Relaxed structures from a DFT study of these cases:
- Al on Ga's site with added H near the interface of amorphous SiO2 on amorphous InGaZnO4
- Al on Ga's site near the interface of amorphous SiO2 on amorphous InGaZnO4

They can include metastable forms and reference structures, such as a clean host or a free molecule. Learned potentials proposed many of the starting structures, and made any amorphous part.

A periodic cell (Ga20HIn20O150Si35Zn20, charge -1), relaxed in r2SCAN:
246
Lattice="11 0 0 0 11 0 0 0 26.3236" pbc="T T T"
O 6.848 4.543 0.018
Si 9.275 10.099 0.119
O 4.703 10.32 0.123
O 7.583 9.993 0.181
O 9.718 0.576 0.443
O 6.666 1.9 0.416
O 4.586 3.78 0.538
O 1.522 7.502 0.526
Zn 0.421 5.816 0.586
Zn 8.79 2.173 0.657
O 2.074 2.538 0.669
Ga 6.255 0.164 0.782
O 2.007 10.445 0.756
In 5.41 5.817 0.95
O 9.524 6.062 1.024
O 6.673 7.471 1.16
O 9.957 9.054 1.179
Zn 2.96 3.931 1.903
Ga 0.862 8.76 1.922
In 8.635 7.592 2.023
In 1.802 1.033 2.13
O 9.025 3.234 2.232
O 1.048 4.79 2.186
O 6.084 10.839 2.563
O 4.306 5.431 2.676
Zn 4.61 9.425 2.75
Ga 10.671 3.678 2.875
O 2.587 8.494 2.871
O 6.029 2.963 3.131
O 10.839 7.537 3.115
O 0.678 10.329 3.104
O 3.454 10.955 3.188
O 3.093 2.553 3.285
O 0.441 2.084 3.356
Zn 7.863 2.559 3.61
Zn 3.602 7.016 3.672
In 4.947 1.316 3.792
Ga 5.606 4.613 3.806
O 8.113 8.662 3.758
O 7.095 5.714 3.885
Zn 0.759 5.998 3.933
O 5.114 8.182 4.175
Ga 2.197 9.944 4.164
Zn 7.269 10.36 4.192
O 8.483 0.869 4.385
O 10.358 4.618 4.486
In 10.62 0.645 4.656
O 2.403 6.207 4.917
Zn 6.815 7.433 4.888
In 9.913 8.294 4.867
Ga 2.51 2.302 5.04
O 1.836 0.603 5.331
O 5.71 10.918 5.335
In 8.443 5.038 5.436
O 4.864 4.794 5.482
O 7.376 3.249 5.557
O 4.289 2.141 5.653
O 2.739 9.068 5.695
O 10.877 9.857 5.732
O 8.59 7.048 5.933
Zn 4.854 9.12 5.971
O 1.895 3.66 6.125
O 0.197 7.067 6.108
O 10.239 1.935 6.279
Zn 10.939 3.76 6.316
Ga 3.183 5.051 6.266
Ga 1.898 7.605 6.497
In 8.061 1.395 6.557
Ga 5.655 3.607 6.738
O 8.287 10.266 6.782
O 6.198 7.897 6.886
Ga 4.746 0.848 6.977
O 9.553 4.842 7.296
In 2.093 10.558 7.268
O 3.005 6.459 7.416
O 6.122 1.938 7.516
Ga 10.06 6.682 7.555
Zn 10.128 9.886 7.559
O 4.354 10.139 7.613
O 6.676 4.917 7.728
Ga 7.569 8.839 7.731
O 3.048 1.304 7.926
O 4.042 4.02 7.881
O 1.621 8.671 8.173
Zn 10.556 1.763 8.315
O 9.291 8.226 8.299
O 0.394 0.059 8.42
O 8.703 2.278 8.417
Zn 5.761 6.633 8.418
Ga 2.587 2.97 8.455
H 7.27 0.12 8.658
O 0.749 3.301 8.721
Ga 7.976 3.947 8.661
O 0.375 6.199 8.834
In 2.323 6.953 9.39
O 4.388 7.604 9.507
O 6.894 8.916 9.475
Ga 10.827 4.656 9.642
Ga 6.747 1.181 9.651
In 4.784 9.594 9.711
O 6.681 3.109 9.927
Zn 4.933 4.06 9.85
O 8.972 4.866 9.942
Zn 0.969 9.615 9.963
O 5.082 0.554 10.221
O 3.241 2.952 10.25
O 6.261 5.981 10.441
O 3.49 5.518 10.567
O 2.798 10.068 10.745
O 10.321 10.287 10.74
In 8.425 9.437 10.791
In 3.212 1.056 11.082
O 1.398 7.948 11.086
O 7.822 0.66 11.184
Ga 7.943 5.831 11.206
O 0.585 4.931 11.312
Ga 4.766 6.679 11.332
O 9.843 2.542 11.354
Zn 2.41 4.197 11.499
O 8.999 7.275 11.605
Ga 10.56 0.864 11.72
In 7.805 2.733 11.816
O 1.286 1.539 11.959
O 4.735 8.423 12.07
In 0.162 6.853 12.336
O 5.75 2.523 12.424
Zn 10.669 3.783 12.609
O 7.617 4.685 12.609
In 2.685 8.893 12.711
O 7.512 9.336 12.672
O 4.563 5.664 13.089
Zn 7.896 0.22 13.228
O 3.63 1.104 13.158
O 9.933 0.017 13.305
O 2.443 4.118 13.447
O 2.18 6.821 13.401
Zn 8.501 7.886 13.53
Ga 5.754 9.174 13.51
Si 5.159 1.51 13.595
O 10.239 5.456 13.623
O 10.393 8.36 13.649
O 5.962 0.09 13.651
O 1.363 10.123 13.769
O 8.23 2.072 13.938
In 5.971 4.187 13.928
Si 3.104 5.571 13.891
In 1.88 1.963 13.999
Si 10.808 9.866 14.091
O 10.861 2.647 14.156
O 6.667 7.787 14.455
O 4.074 9.21 14.51
O 5.176 2.484 14.861
Si 9.438 2.5 14.937
Si 9.747 5.404 15.162
O 8.66 6.61 15.406
O 9.06 3.985 15.5
O 6.334 5.311 15.548
O 3.396 5.599 15.487
Si 7.012 6.727 15.644
O 10.3 10.005 15.641
O 2.111 2.007 15.981
O 0.029 5.62 16.112
Si 4.052 9.689 16.071
O 9.666 1.513 16.194
O 5.353 10.621 16.29
O 2.73 10.497 16.52
O 7.871 10.699 16.583
Si 9.466 10.97 16.629
Si 3.578 5.104 17.019
Si 2.476 0.99 17.144
O 4.385 3.73 17.09
O 6.673 7.373 17.089
O 4.239 8.452 17.087
Si 6.485 0.177 17.276
O 6.326 1.782 17.439
O 2.08 4.95 17.65
Si 0.554 5.48 17.618
Si 5.26 7.488 17.879
O 3.796 1.396 18.014
Si 4.962 2.514 17.95
O 4.437 6.107 17.969
O 9.979 10.721 18.138
O 1.29 0.948 18.244
O 0.494 6.976 18.255
O 10.576 4.511 18.482
O 6.376 10.541 18.768
Si 10.923 0.689 19.025
O 10.058 2.037 19.275
O 5.693 8.064 19.344
O 5.324 3.078 19.438
O 2.521 8.089 19.587
Si 1.071 7.371 19.697
Si 10.32 3.546 19.752
Si 5.793 9.592 19.921
O 4.26 9.935 20.343
O 3.091 4.052 20.437
O 0.257 0.019 20.451
O 0.082 8.389 20.476
O 1.25 6.022 20.557
O 0.628 3.497 20.697
Si 4.668 3.847 20.675
O 9.08 4.08 20.673
O 5.269 5.343 20.881
Si 3.255 8.788 20.858
Si 1.728 4.586 21.092
Si 0.542 9.704 21.322
O 6.639 9.758 21.283
O 3.978 7.615 21.727
O 2.104 9.523 21.724
O 4.891 3.001 22.036
Si 4.98 6.396 22.073
Si 8.764 3.959 22.256
O 6.422 6.995 22.44
O 7.478 3.024 22.506
O 1.878 4.759 22.686
O 10.755 9.821 22.706
Si 6.681 10.359 22.804
O 6.006 0.828 22.886
O 8.847 8.041 22.866
Si 6.051 2.428 22.998
O 10.086 3.423 23.011
O 8.476 5.412 22.964
O 8.265 10.605 23.107
Si 7.804 6.873 23.225
O 4.347 5.553 23.333
Si 9.373 9.482 23.422
Si 2.893 5.059 23.893
O 6.026 9.373 23.881
O 5.749 2.901 24.52
Si 10.512 3.439 24.579
O 2.938 3.671 24.739
O 0.691 2.347 24.764
O 2.357 6.331 24.759
O 7.537 6.894 24.835
O 9.65 9.445 25.003
O 2.961 0.917 25.107
O 2.838 9.076 25.078
O 10.858 4.932 25.172
Si 2.196 2.36 25.386
O 9.095 3.171 25.36
In 8.675 5.276 25.689
Si 2.738 7.576 25.734
In 6.179 8.456 25.674
Si 3.116 10.476 25.901
Si 5.902 3.218 26.098
O 4.293 7.29 26.224

A periodic cell (Ga20HIn20O150Si35Zn20, charge -1), relaxed in r2SCAN:
246
Lattice="11 0 0 0 11 0 0 0 26.3236" pbc="T T T"
Si 9.318 10.098 0.105
O 4.775 10.328 0.054
O 7.627 9.995 0.172
O 9.762 0.576 0.41
O 6.727 1.913 0.408
O 1.555 7.507 0.528
O 4.645 3.776 0.571
Zn 0.467 5.805 0.601
Zn 8.843 2.17 0.655
O 2.165 2.539 0.729
Ga 6.294 0.18 0.761
O 2.124 10.476 0.803
In 5.429 5.82 0.95
O 9.566 6.047 1.011
O 6.7 7.467 1.151
O 10.003 9.061 1.174
Ga 0.913 8.744 1.938
Zn 3.002 3.918 1.99
In 8.679 7.585 1.971
In 1.907 1.036 2.203
O 9.045 3.247 2.225
O 1.071 4.771 2.209
O 6.082 10.808 2.517
O 4.326 5.429 2.686
Zn 4.626 9.423 2.747
Ga 10.696 3.647 2.885
O 2.663 8.487 2.867
O 10.905 7.519 3.114
O 0.742 10.31 3.109
O 6.025 2.88 3.174
O 0.467 2.055 3.345
O 3.509 10.957 3.318
O 3.157 2.572 3.431
Zn 7.885 2.518 3.573
Zn 3.662 7.023 3.732
O 8.167 8.574 3.724
Ga 5.588 4.546 3.8
O 7.053 5.664 3.935
Zn 0.781 5.963 3.942
In 5.031 1.248 4.009
Zn 7.394 10.31 3.975
O 5.149 8.22 4.216
Ga 2.223 9.899 4.191
O 8.573 0.832 4.278
O 10.366 4.576 4.506
In 10.659 0.619 4.667
O 2.431 6.17 4.925
Zn 6.828 7.422 4.904
In 9.942 8.241 4.866
Ga 2.576 2.266 5.169
O 6.077 10.91 5.291
O 1.81 0.601 5.387
In 8.416 4.976 5.434
O 4.805 4.647 5.466
O 7.358 3.162 5.568
O 2.773 9.04 5.708
O 10.933 9.798 5.715
O 4.268 1.954 5.913
O 8.61 6.992 5.928
Zn 4.996 9.315 5.964
O 0.222 7.01 6.109
O 10.179 1.88 6.294
O 1.89 3.615 6.257
Zn 10.904 3.687 6.31
Ga 3.178 5.027 6.29
In 7.95 1.228 6.459
Ga 1.923 7.581 6.494
Ga 5.66 3.549 6.737
O 8.377 10.172 6.776
O 6.204 7.931 6.898
In 2.071 10.531 7.25
O 9.514 4.781 7.302
O 3.034 6.441 7.432
Ga 10.054 6.629 7.538
O 6.153 1.94 7.603
Zn 10.17 9.791 7.552
O 4.294 10.194 7.603
Ga 4.579 1.015 7.666
O 6.659 4.917 7.674
Ga 7.597 8.809 7.761
O 4.037 3.98 7.925
O 2.814 1.312 8.222
O 1.596 8.649 8.159
Zn 10.478 1.699 8.307
O 9.296 8.153 8.322
O 0.367 0.012 8.424
O 8.611 2.208 8.422
Zn 5.697 6.627 8.361
Ga 2.472 3.085 8.498
H 7.337 0.014 8.639
Ga 7.99 3.96 8.607
O 0.637 3.273 8.782
O 0.383 6.159 8.814
In 2.295 6.987 9.392
Ga 6.93 1.256 9.503
O 4.379 7.63 9.488
O 6.895 8.9 9.508
Ga 10.783 4.666 9.678
In 4.819 9.605 9.716
O 5.047 0.698 9.793
O 6.711 3.166 9.921
Zn 4.949 4.082 9.871
O 8.938 4.902 9.92
Zn 0.959 9.664 9.964
O 3.221 3.059 10.283
O 6.205 5.957 10.43
O 3.417 5.602 10.596
O 2.853 10.1 10.725
In 8.414 9.461 10.815
O 10.299 10.32 10.752
In 3.18 1.114 10.949
O 1.373 8.016 11.089
O 7.764 0.675 11.156
Ga 7.9 5.845 11.188
O 0.544 4.973 11.337
Ga 4.739 6.717 11.317
O 9.8 2.578 11.361
Zn 2.382 4.268 11.539
O 8.957 7.288 11.614
Ga 10.533 0.904 11.713
In 7.761 2.756 11.806
O 1.263 1.559 11.901
O 4.744 8.47 12.045
In 0.149 6.896 12.341
O 5.711 2.55 12.373
Zn 10.616 3.827 12.623
O 7.593 4.71 12.61
In 2.682 8.944 12.702
O 7.517 9.374 12.708
O 3.603 1.117 13.042
O 4.54 5.702 13.089
Zn 7.874 0.258 13.239
O 9.913 0.062 13.305
O 2.167 6.87 13.402
Si 5.111 1.534 13.532
O 2.416 4.161 13.472
Zn 8.489 7.89 13.538
Ga 5.749 9.194 13.51
O 5.922 0.119 13.605
O 10.229 5.499 13.64
O 10.378 8.404 13.637
O 1.348 10.178 13.748
In 1.861 1.956 13.941
O 8.197 2.102 13.942
In 5.933 4.211 13.91
Si 3.084 5.615 13.899
O 10.839 2.658 14.139
Si 10.794 9.909 14.079
O 6.64 7.788 14.444
O 4.062 9.227 14.496
O 5.104 2.502 14.803
Si 9.42 2.521 14.931
Si 9.735 5.431 15.176
O 8.643 6.635 15.412
O 9.054 4.006 15.5
O 6.329 5.31 15.541
O 3.387 5.65 15.494
Si 6.992 6.734 15.637
O 10.305 10.037 15.636
O 2.116 2.006 15.92
O 0.01 5.644 16.136
Si 4.044 9.698 16.062
O 9.649 1.537 16.191
O 5.354 10.62 16.268
O 2.724 10.507 16.509
O 7.868 10.709 16.569
Si 9.461 10.992 16.624
Si 3.572 5.122 17.015
Si 2.469 1.012 17.105
O 4.392 3.755 17.065
O 6.654 7.381 17.08
O 4.226 8.462 17.078
Si 6.48 0.189 17.256
O 6.315 1.795 17.398
O 2.076 4.938 17.642
Si 0.555 5.483 17.632
Si 4.958 2.532 17.924
Si 5.246 7.502 17.877
O 3.785 1.422 17.981
O 4.421 6.122 17.977
O 9.972 10.742 18.134
O 1.272 0.99 18.195
O 0.523 6.975 18.278
O 10.582 4.515 18.501
O 6.368 10.566 18.753
Si 10.933 0.701 19.013
O 10.066 2.041 19.3
O 5.694 8.086 19.333
O 5.333 3.084 19.413
O 2.554 8.089 19.605
Si 1.105 7.366 19.717
Si 10.337 3.549 19.773
Si 5.805 9.613 19.913
O 0.312 0.011 20.418
O 3.113 4.03 20.445
O 4.278 9.953 20.356
O 0.114 8.383 20.493
O 1.291 6.017 20.577
O 0.652 3.496 20.706
Si 4.695 3.845 20.666
O 9.108 4.089 20.707
O 5.278 5.348 20.867
Si 3.286 8.794 20.875
Si 1.759 4.575 21.106
Si 0.575 9.71 21.317
O 6.67 9.777 21.263
O 4.024 7.628 21.739
O 2.132 9.523 21.739
O 4.949 3.002 22.023
Si 5.014 6.395 22.071
Si 8.811 3.954 22.292
O 6.472 6.968 22.42
O 7.528 3.015 22.544
O 1.919 4.737 22.7
O 10.775 9.852 22.69
O 8.888 8.039 22.848
Si 6.707 10.356 22.794
O 6.034 0.826 22.896
Si 6.088 2.426 23.008
O 10.143 3.419 23.031
O 8.523 5.406 23.012
O 8.288 10.601 23.108
Si 7.843 6.879 23.228
O 4.383 5.555 23.333
Si 9.404 9.482 23.413
O 6.056 9.346 23.85
Si 2.926 5.075 23.905
O 5.764 2.9 24.525
Si 10.569 3.449 24.602
O 2.386 6.369 24.734
O 0.746 2.365 24.825
O 2.974 3.712 24.79
O 7.575 6.922 24.834
O 9.691 9.432 24.992
O 3.01 0.948 25.12
O 2.855 9.103 25.085
O 10.913 4.946 25.176
Si 2.255 2.386 25.438
O 9.146 3.185 25.37
In 8.711 5.286 25.665
Si 2.765 7.597 25.73
In 6.2 8.472 25.671
Si 3.174 10.501 25.9
Si 5.947 3.227 26.101
O 4.317 7.302 26.221
O 6.882 4.563 26.317

A periodic cell (Ga20HIn20O150Si35Zn20, net moment 1 μB), relaxed in r2SCAN:
246
Lattice="11 0 0 0 11 0 0 0 26.3236" pbc="T T T"
O 6.86 4.532 0.015
Si 9.289 10.096 0.133
O 7.597 9.981 0.197
O 4.687 10.295 0.188
O 6.68 1.886 0.423
O 9.733 0.564 0.495
O 1.523 7.479 0.533
Zn 8.798 2.163 0.64
O 4.605 3.756 0.55
Zn 0.422 5.798 0.599
O 2.091 2.539 0.701
Ga 6.264 0.15 0.785
O 1.972 10.43 0.776
In 5.41 5.8 0.936
O 9.522 6.048 1.038
O 6.661 7.467 1.178
O 9.969 9.039 1.187
Zn 2.958 3.918 1.929
Ga 0.852 8.743 1.912
In 8.631 7.588 2.016
In 1.773 1.024 2.139
O 9.01 3.229 2.227
O 1.028 4.772 2.219
O 6.088 10.835 2.572
O 4.283 5.415 2.66
Zn 4.604 9.401 2.68
O 2.602 8.481 2.84
Ga 10.651 3.659 2.888
O 6.015 2.941 3.14
O 10.835 7.529 3.135
O 0.661 10.287 3.156
O 3.448 10.947 3.157
O 3.09 2.552 3.346
O 0.408 2.054 3.354
Zn 7.839 2.504 3.549
Zn 3.578 6.994 3.662
In 4.932 1.296 3.783
Ga 5.567 4.595 3.793
O 8.111 8.661 3.764
O 7.069 5.673 3.884
Zn 0.721 5.973 3.947
Ga 2.225 9.911 4.13
O 5.097 8.168 4.151
Zn 7.239 10.344 4.189
O 8.475 0.856 4.385
O 10.327 4.564 4.524
In 10.63 0.626 4.677
O 2.378 6.187 4.92
Zn 6.803 7.414 4.853
In 9.913 8.297 4.877
Ga 2.546 2.283 5.1
O 1.846 0.585 5.323
O 5.647 10.884 5.329
In 8.391 4.998 5.426
O 4.831 4.779 5.466
O 7.283 3.197 5.614
O 4.367 2.154 5.705
O 2.68 9.03 5.676
O 8.574 7.016 5.901
Zn 4.804 9.059 5.948
O 10.767 9.879 5.855
O 0.172 7.042 6.101
O 1.892 3.628 6.182
O 10.224 1.895 6.333
Ga 3.168 5.046 6.253
Zn 10.916 3.725 6.351
In 8.075 1.405 6.51
Ga 1.869 7.572 6.512
Ga 5.608 3.546 6.714
O 8.135 10.31 6.835
O 6.157 7.852 6.874
Ga 4.706 0.753 6.958
In 2.019 10.517 7.244
O 9.482 4.813 7.301
O 3.008 6.439 7.424
Ga 10.011 6.669 7.531
O 6.13 1.718 7.647
O 4.279 10.064 7.59
O 6.625 4.903 7.668
Ga 7.499 8.805 7.72
Zn 9.991 9.966 7.652
O 3 1.273 7.847
O 4.034 3.965 7.865
O 1.594 8.647 8.178
O 9.205 8.185 8.268
Zn 10.454 1.736 8.412
O 8.571 2.263 8.43
Ga 2.527 2.929 8.398
Zn 5.689 6.586 8.375
O 0.4 0.059 8.492
Ga 7.968 4.017 8.618
O 0.68 3.278 8.694
O 0.362 6.188 8.791
H 9.146 10.769 8.96
In 2.311 6.95 9.393
O 6.845 9.238 9.399
Ga 6.549 1.437 9.515
O 4.375 7.608 9.501
Ga 10.829 4.666 9.633
In 4.72 9.612 9.699
Zn 4.822 4.106 9.81
O 6.594 3.287 9.909
O 8.982 4.841 9.942
Zn 0.964 9.623 9.993
O 4.992 0.619 10.06
O 3.153 2.952 10.205
O 6.341 6.149 10.413
O 3.526 5.515 10.564
O 7.715 0.742 10.766
In 8.376 9.659 10.75
O 2.796 10.093 10.776
O 10.371 10.3 10.897
In 3.204 1.087 11.106
O 1.409 7.947 11.079
Ga 7.976 5.839 11.203
O 0.576 4.936 11.305
Ga 4.811 6.714 11.313
O 9.839 2.479 11.4
Zn 2.392 4.207 11.489
O 9.029 7.278 11.616
In 7.798 2.66 11.771
Ga 10.649 0.874 11.858
O 1.332 1.605 12.027
O 4.772 8.475 12.041
In 0.161 6.875 12.341
O 5.772 2.486 12.377
Zn 10.617 3.809 12.604
O 7.649 4.63 12.555
In 2.713 8.896 12.725
O 7.574 9.479 12.664
O 4.612 5.709 13.063
O 3.658 1.113 13.174
O 9.962 0.034 13.42
O 2.505 4.147 13.43
O 2.217 6.838 13.385
Zn 8.53 7.941 13.456
Ga 5.781 9.205 13.491
Zn 7.961 0.187 13.604
Si 5.185 1.532 13.589
O 10.254 5.472 13.632
O 5.998 0.118 13.692
O 10.415 8.364 13.69
O 1.391 10.113 13.774
In 6.026 4.222 13.893
Si 3.158 5.603 13.879
In 1.947 2.069 14.047
O 8.263 2.083 13.954
O 10.889 2.68 14.153
Si 10.856 9.852 14.156
O 6.744 7.823 14.382
O 4.116 9.217 14.505
O 5.211 2.542 14.824
Si 9.481 2.529 14.956
Si 9.772 5.434 15.178
O 8.694 6.637 15.43
O 9.081 4.008 15.507
O 6.359 5.366 15.502
O 3.443 5.612 15.471
Si 7.051 6.774 15.61
O 10.368 9.997 15.711
O 2.125 2.066 16.026
O 0.064 5.634 16.116
Si 4.074 9.707 16.069
O 9.722 1.525 16.196
O 5.391 10.613 16.295
O 2.761 10.547 16.479
O 7.906 10.74 16.521
Si 9.509 10.987 16.656
Si 3.619 5.114 17.008
O 6.667 7.455 17.023
O 4.422 3.737 17.08
O 4.218 8.474 17.094
Si 2.496 1.014 17.16
Si 6.523 0.184 17.273
O 6.345 1.787 17.43
O 2.121 4.968 17.636
Si 0.595 5.499 17.623
O 4.488 6.119 17.945
Si 5.274 7.518 17.857
O 3.818 1.412 18.029
Si 4.989 2.527 17.958
O 1.301 0.921 18.245
O 9.96 10.75 18.181
O 0.542 6.993 18.262
O 10.615 4.532 18.487
O 6.45 10.541 18.762
Si 10.938 0.706 19.052
O 10.088 2.064 19.279
O 5.732 8.076 19.32
O 5.361 3.097 19.437
O 2.569 8.097 19.597
Si 1.116 7.385 19.706
Si 10.352 3.571 19.76
Si 5.842 9.597 19.914
O 4.309 9.948 20.329
O 3.123 4.058 20.431
O 0.272 0.042 20.479
O 0.13 8.408 20.482
O 1.29 6.034 20.567
O 0.66 3.509 20.701
Si 4.699 3.861 20.677
O 9.115 4.107 20.687
O 5.292 5.359 20.89
Si 3.3 8.809 20.862
Si 1.764 4.593 21.093
Si 0.582 9.72 21.334
O 6.677 9.747 21.285
O 4.023 7.642 21.741
O 2.151 9.555 21.72
O 4.923 3.011 22.036
Si 5.007 6.408 22.087
Si 8.798 3.965 22.267
O 7.51 3.031 22.512
O 6.454 6.995 22.459
O 1.913 4.746 22.69
O 10.799 9.815 22.724
Si 6.714 10.36 22.802
O 6.04 0.83 22.867
O 8.883 8.039 22.886
Si 6.082 2.429 22.992
O 10.12 3.421 23.018
O 8.508 5.409 23.001
O 8.298 10.603 23.108
Si 7.836 6.876 23.242
O 4.371 5.564 23.347
Si 9.409 9.485 23.43
Si 2.918 5.055 23.9
O 6.048 9.393 23.896
O 5.769 2.884 24.52
Si 10.535 3.43 24.588
O 0.712 2.34 24.794
O 2.957 3.671 24.76
O 2.365 6.324 24.761
O 7.561 6.901 24.853
O 9.677 9.462 25.015
O 2.835 9.071 25.103
O 2.977 0.912 25.154
O 10.873 4.921 25.191
Si 2.217 2.362 25.412
O 9.11 3.159 25.357
In 8.689 5.265 25.686
Si 2.74 7.562 25.74
In 6.193 8.441 25.671
Si 3.106 10.464 25.935
Si 5.917 3.204 26.096
O 4.298 7.282 26.228

A periodic cell (Ga20HIn20O150Si35Zn20, charge +1), relaxed in r2SCAN:
246
Lattice="11 0 0 0 11 0 0 0 26.3236" pbc="T T T"
O 6.853 4.536 0.019
Si 9.277 10.109 0.123
O 7.585 9.989 0.196
O 4.659 10.291 0.186
O 6.659 1.893 0.42
O 9.725 0.574 0.501
O 4.592 3.773 0.545
O 1.524 7.484 0.519
Zn 8.776 2.167 0.613
Zn 0.416 5.811 0.554
O 2.08 2.531 0.681
Ga 6.239 0.155 0.757
O 1.957 10.412 0.765
In 5.401 5.81 0.924
O 9.517 6.038 1.023
O 6.649 7.476 1.165
O 9.962 9.05 1.173
Zn 2.963 3.916 1.892
Ga 0.864 8.777 1.863
In 8.622 7.594 1.968
In 1.764 1.033 2.118
O 9.004 3.215 2.216
O 1.03 4.775 2.18
O 6.041 10.843 2.546
Zn 4.547 9.42 2.639
O 4.279 5.436 2.659
O 2.607 8.503 2.834
Ga 10.64 3.679 2.853
O 5.999 2.948 3.143
O 10.87 7.54 3.092
O 0.654 10.317 3.122
O 3.418 10.973 3.182
O 3.092 2.574 3.33
O 0.427 2.095 3.361
Zn 7.822 2.509 3.53
Zn 3.592 7.016 3.656
O 8.107 8.646 3.739
In 4.918 1.306 3.796
Ga 5.55 4.603 3.791
O 7.044 5.69 3.897
Zn 0.768 5.98 3.851
Ga 2.191 9.926 4.128
Zn 7.213 10.332 4.088
O 5.09 8.211 4.155
O 8.441 0.839 4.366
O 10.311 4.625 4.472
In 10.594 0.644 4.622
Zn 6.793 7.436 4.847
In 9.921 8.254 4.819
O 2.37 6.219 4.916
Ga 2.496 2.299 5.061
O 1.794 0.607 5.341
O 5.703 10.92 5.336
In 8.374 5.015 5.416
O 4.809 4.772 5.468
O 7.263 3.216 5.608
O 4.303 2.142 5.716
O 2.651 9.068 5.685
O 10.729 9.883 5.756
O 8.573 7.034 5.915
Zn 4.817 9.107 5.932
O 0.165 7.082 6.13
O 1.864 3.647 6.157
Zn 10.902 3.778 6.245
Ga 3.148 5.045 6.248
O 10.183 1.952 6.259
In 8.023 1.399 6.468
Ga 1.879 7.575 6.47
Ga 5.591 3.554 6.718
O 6.163 7.886 6.886
Ga 4.665 0.774 6.975
O 8.157 10.416 7.119
In 1.955 10.549 7.242
O 9.483 4.818 7.288
O 3.003 6.457 7.41
Ga 9.999 6.675 7.534
O 6.09 1.757 7.631
Zn 10.014 9.859 7.553
O 4.268 10.077 7.579
O 6.603 4.905 7.689
Ga 7.498 8.817 7.759
O 2.949 1.256 7.913
O 4.006 3.975 7.872
O 1.59 8.689 8.2
Zn 10.439 1.826 8.266
O 9.21 8.193 8.31
O 8.539 2.256 8.404
Ga 2.527 2.935 8.435
Zn 5.687 6.601 8.373
O 0.22 0.066 8.491
Ga 7.963 4.017 8.614
O 0.691 3.277 8.738
O 0.362 6.199 8.799
In 2.32 6.906 9.379
Ga 6.618 1.413 9.46
O 4.363 7.604 9.511
O 6.826 9.124 9.463
Ga 10.826 4.674 9.636
In 4.721 9.608 9.672
Zn 4.855 4.112 9.817
H 10.434 10.834 9.838
O 6.619 3.255 9.922
O 8.981 4.86 9.928
O 5.046 0.606 10.035
Zn 1.122 9.532 9.995
O 3.194 2.956 10.229
O 6.312 6.094 10.424
O 3.51 5.512 10.578
O 7.775 0.668 10.704
In 8.285 9.57 10.847
O 2.839 10.1 10.81
O 10.366 10.427 10.754
In 3.281 1.095 11.115
O 1.434 7.929 11.096
Ga 7.961 5.823 11.205
O 0.569 4.938 11.317
Ga 4.801 6.704 11.327
O 9.823 2.495 11.405
Zn 2.385 4.192 11.501
O 8.98 7.308 11.616
In 7.777 2.595 11.768
Ga 10.683 0.974 11.965
O 1.381 1.622 12.023
O 4.794 8.455 12.07
O 5.773 2.438 12.382
In 0.199 6.856 12.362
O 7.67 4.59 12.55
Zn 10.558 3.846 12.61
In 2.755 8.885 12.768
O 7.605 9.456 12.785
O 4.622 5.686 13.074
O 3.663 1.086 13.194
O 9.963 10.954 13.337
O 2.503 4.147 13.444
O 2.232 6.83 13.398
Zn 8.536 7.866 13.522
Ga 5.782 9.167 13.544
Si 5.189 1.503 13.611
O 10.237 5.486 13.637
O 5.993 0.088 13.714
Zn 7.956 0.152 13.744
O 10.43 8.331 13.684
O 1.393 10.097 13.758
In 6.039 4.203 13.896
Si 3.173 5.594 13.899
O 8.275 2.045 13.969
In 1.983 2.095 14.062
O 10.881 2.623 14.093
Si 10.866 9.82 14.145
O 6.713 7.75 14.397
O 4.114 9.189 14.537
O 5.213 2.53 14.829
Si 9.498 2.512 14.956
Si 9.781 5.432 15.195
O 8.691 6.627 15.441
O 9.114 3.992 15.501
O 6.39 5.3 15.533
O 3.459 5.609 15.486
Si 7.039 6.728 15.64
O 10.344 9.989 15.68
O 2.106 2.057 16.039
O 0.079 5.642 16.111
Si 4.07 9.693 16.101
O 9.76 1.513 16.19
O 5.391 10.6 16.3
O 2.755 10.539 16.484
O 7.905 10.761 16.479
Si 9.513 10.981 16.652
Si 3.618 5.103 17.027
O 6.66 7.423 17.042
O 4.412 3.722 17.083
O 4.221 8.466 17.126
Si 2.488 1.004 17.173
Si 6.524 0.179 17.273
O 6.34 1.778 17.435
O 2.116 4.962 17.639
Si 0.594 5.503 17.63
Si 5.273 7.501 17.888
O 3.815 1.399 18.033
Si 4.984 2.518 17.969
O 4.485 6.103 17.966
O 9.953 10.737 18.172
O 1.292 0.905 18.252
O 0.542 6.999 18.259
O 10.601 4.535 18.471
O 6.477 10.515 18.749
Si 10.923 0.702 19.054
O 10.073 2.064 19.255
O 5.745 8.063 19.34
O 5.358 3.093 19.442
O 2.568 8.098 19.594
Si 10.337 3.571 19.745
Si 1.115 7.388 19.707
Si 5.853 9.592 19.916
O 4.316 9.949 20.309
O 3.111 4.054 20.413
O 0.242 0.046 20.483
O 0.13 8.412 20.482
O 1.282 6.03 20.557
O 0.647 3.506 20.681
Si 4.686 3.865 20.675
O 9.1 4.108 20.668
O 5.275 5.364 20.885
Si 3.3 8.821 20.854
Si 1.753 4.587 21.08
Si 0.579 9.726 21.335
O 6.682 9.758 21.285
O 4.015 7.654 21.742
O 2.152 9.579 21.703
O 4.901 3.019 22.037
Si 4.996 6.415 22.081
Si 8.784 3.973 22.249
O 7.49 3.05 22.5
O 6.443 7.002 22.454
O 1.905 4.736 22.676
O 10.803 9.814 22.729
Si 6.715 10.377 22.799
O 6.035 0.843 22.864
O 8.871 8.053 22.877
Si 6.068 2.441 22.986
O 10.105 3.421 22.997
O 8.507 5.42 22.984
O 8.299 10.621 23.103
Si 7.83 6.884 23.227
O 4.359 5.568 23.341
Si 9.405 9.496 23.422
Si 2.909 5.046 23.886
O 6.045 9.412 23.893
O 5.758 2.897 24.516
Si 10.52 3.429 24.564
O 2.949 3.661 24.746
O 0.694 2.337 24.777
O 2.351 6.308 24.758
O 7.557 6.904 24.841
O 9.664 9.473 25.01
O 2.952 0.9 25.139
O 2.821 9.065 25.079
O 10.858 4.92 25.168
O 9.094 3.161 25.335
Si 2.2 2.355 25.389
In 8.678 5.264 25.662
Si 2.736 7.557 25.718
In 6.19 8.44 25.65
Si 3.086 10.454 25.913
Si 5.904 3.215 26.089
O 4.293 7.286 26.208
